Relaxed crystal structures

LiUOsO6 (P312), relaxed in r2SCAN:
{"group": "P312", "cell": {"a": 5.036, "c": 4.685}, "sites": [["U", "1a", 0, 0, 0], ["Li", "1d", "1/3", "2/3", 0.5], ["Os", "1f", "2/3", "1/3", 0.5], ["O", "6l", 0.3473, 0.0202, 0.2629]]}

LiUOsO6 (P-31c), relaxed in r2SCAN:
{"group": "P-31c", "cell": {"a": 5.058, "c": 9.343}, "sites": [["U", "2b", 0, 0, 0], ["Li", "2c", "1/3", "2/3", 0.25], ["Os", "2d", "2/3", "1/3", 0.25], ["O", "12i", 0.3484, 0.0235, 0.1309]]}

Tl2UTcO6 (Fm-3m), relaxed in r2SCAN:
{"group": "Fm-3m", "cell": {"a": 8.272}, "sites": [["Tc", "4a", 0, 0, 0], ["U", "4b", 0.5, 0.5, 0.5], ["Tl", "8c", 0.25, 0.25, 0.25], ["O", "24e", 0.2443, 0, 0]]}

Rb2UTcO6 (Fm-3m), relaxed in r2SCAN:
{"group": "Fm-3m", "cell": {"a": 8.269}, "sites": [["Tc", "4a", 0, 0, 0], ["U", "4b", 0.5, 0.5, 0.5], ["Rb", "8c", 0.25, 0.25, 0.25], ["O", "24e", 0.2453, 0, 0]]}

K2UTcO6 (R-3m), relaxed in r2SCAN:
{"group": "R-3m", "cell": {"a": 5.914, "c": 30.378}, "sites": [["U", "3a", 0, 0, 0], ["U", "3b", 0, 0, 0.5], ["Tc", "6c", 0, 0, 0.4061], ["K", "6c", 0, 0, 0.1201], ["K", "6c", 0, 0, 0.2803], ["O", "18h", 0.1469, 0.8531, 0.4523], ["O", "18h", 0.165, 0.835, 0.6275]]}
